Relaxed point defects in EuNiIn5 (P4/mmm)

Each is one defect in a periodic cell, named by the atoms that it adds and removes. Nearby atoms may have rearranged, and its site needn't be the most stable one. Unless it was free, the lattice is the bulk crystal's, which may come from another functional.

One interstitial P atom (Eu10In50Ni10P), relaxed in r2SCAN with the lattice free:
71
Lattice="4.6227 -9.2458 7.6274 -9.2458 -4.6236 -7.6271 27.7374 -9.2454 15.2544" pbc="T T T"
In -6.929 -4.673 -5.403
Ni -4.605 -4.635 -3.91
In -4.493 -6.971 -2.543
In -2.339 -4.637 -2.369
In -2.312 -6.984 -0.066
In -2.344 -11.55 -0.038
Eu 0.002 -9.279 -0.038
In 2.347 -7.007 -0.038
Eu -0.01 -4.685 -0.047
In 2.31 -4.639 2.224
In 0.035 -11.581 2.299
In 2.314 -9.236 2.314
In 4.583 -6.978 2.303
In 4.315 -11.591 2.458
In 6.936 -8.968 2.457
Ni 4.645 -4.671 3.715
Ni 4.575 -13.949 3.867
Ni 4.577 -9.229 3.866
Ni 9.297 -9.231 3.866
In 6.931 -4.687 5.236
In 4.601 -16.24 5.252
In 6.934 -13.88 5.3
In 4.647 -11.588 5.3
In 9.225 -11.591 5.299
In 2.287 -9.255 5.252
In 6.938 -9.301 5.299
In 11.589 -9.297 5.258
In 4.643 -6.937 5.258
In 9.271 -6.94 5.251
In 11.575 -16.215 7.561
Eu 9.277 -13.912 7.58
Eu 13.87 -13.901 7.589
In 6.936 -11.59 7.592
In 11.599 -11.555 7.589
In 16.167 -11.588 7.561
Eu 4.595 -9.267 7.58
Eu 9.258 -9.249 7.58
Eu 13.996 -9.15 7.576
In 11.561 -6.952 7.562
In 16.182 -6.966 8.923
In 16.171 -18.483 9.93
In 13.913 -16.213 9.941
In 18.51 -16.209 9.852
In 11.568 -13.934 9.926
In 16.173 -13.868 9.926
In 9.231 -11.593 9.851
In 13.828 -11.589 9.941
In 18.535 -11.579 9.93
In 11.57 -9.32 9.93
In 16.182 -9.588 10.085
Ni 18.477 -18.545 11.343
Ni 18.473 -13.885 11.344
Ni 13.87 -13.901 11.397
Ni 18.541 -9.327 11.494
In 20.801 -18.652 12.711
In 18.365 -16.209 12.712
In 20.808 -13.774 12.712
In 18.463 -20.83 12.863
In 16.187 -13.87 12.863
In 18.475 -11.619 12.886
In 23.147 -11.595 12.863
In 20.831 -9.301 12.878
P 20.805 -16.214 14.028
Eu 22.987 -18.4 15.203
Eu 18.621 -14.025 15.204
Eu 22.992 -14.029 15.203
In 25.388 -11.623 15.216
In 25.427 -18.567 17.568
In 27.706 -16.221 17.553
In 23.426 -16.212 17.712
Ni 27.739 -18.524 19.024
